Computed properties of K2TeS2 (Cmc21)

This crystal was built from Rb2TeS2 (Cmc21; itself a constructed crystal) by replacing Rb by K.

HSE06: hybrid DFT (our DFT code), gave the structure
r2SCAN: meta-GGA DFT (our DFT code), relaxed for itself
PET-OMat-S: machine-learned potential, relaxed for itself
MS2: meta-GGA DFT (GPAW), at the HSE06 geometry

Computing times, on virtual CPUs of a shared Intel Xeon server
Method | k-points | One run
HSE06 (our DFT code) | 4×4×4 | 4.5 min on 2 CPUs
r2SCAN (our DFT code) | 4×4×4 | 1.9 min on 2 CPUs
MS2 (GPAW) | 4×4×4 | not given
HISS (our DFT code) | 3×3×3 | 3 min on 1 CPU
PET-OMat-S | n/a | under 1 s on 1 CPU
One run is the wall time to compute the 10-atom cell from scratch, at fixed geometry with those k-points, plus any analysis of its bands, orbitals and charges, which differs between methods. Semilocal runs correct the energies, forces and stresses of HISS (our DFT code) for a coarse k-mesh, and a single run's time leaves them out.

Spin-orbit coupling is left out of the properties listed below, though the crystal holds Te. The formation energy's elemental references include the S8 molecule.

Property | Method and value
Band gap (eV) | HSE06 gives 1.84, r2SCAN gives 1.27, MS2 gives 1.41
Formation energy (eV/atom) | HSE06 gives −0.886, r2SCAN gives −0.986, PET-OMat-S gives −0.816
Volume per atom (Å³) | HSE06 gives 30.22, r2SCAN gives 29.66, PET-OMat-S gives 30.61
Bulk modulus (GPa) | PET-OMat-S gives 15
Harmonic-mean hole mass (m_e) | r2SCAN gives 0.91
Shear modulus (GPa) | PET-OMat-S gives 6
Debye temperature from elasticity (K) | PET-OMat-S gives 150
Highest TO phonon at Γ (cm⁻¹) | HSE06 gives 357, r2SCAN gives 339, PET-OMat-S gives 323

In HSE06 the gap is indirect. HLE16 in the program VASP disagrees on the harmonic-mean hole mass, giving 1.95 m_e. Local-orbital LDA in the program CP2K disagrees on the harmonic-mean hole mass, giving 0.38 m_e.

At 0 K, HSE06 finds no imaginary vibration at the zone centre.

Orthorhombic, Cmc21 (No. 36), with a = 7.605 Å, b = 10.410 Å, c = 7.636 Å
S 8b (0.241, 0.3433, 0.171)
K 4a (0, 0.0715, 0.998), 4a (0, 0.6074, 0.307)
Te 4a (0, 0.2811, 0.358)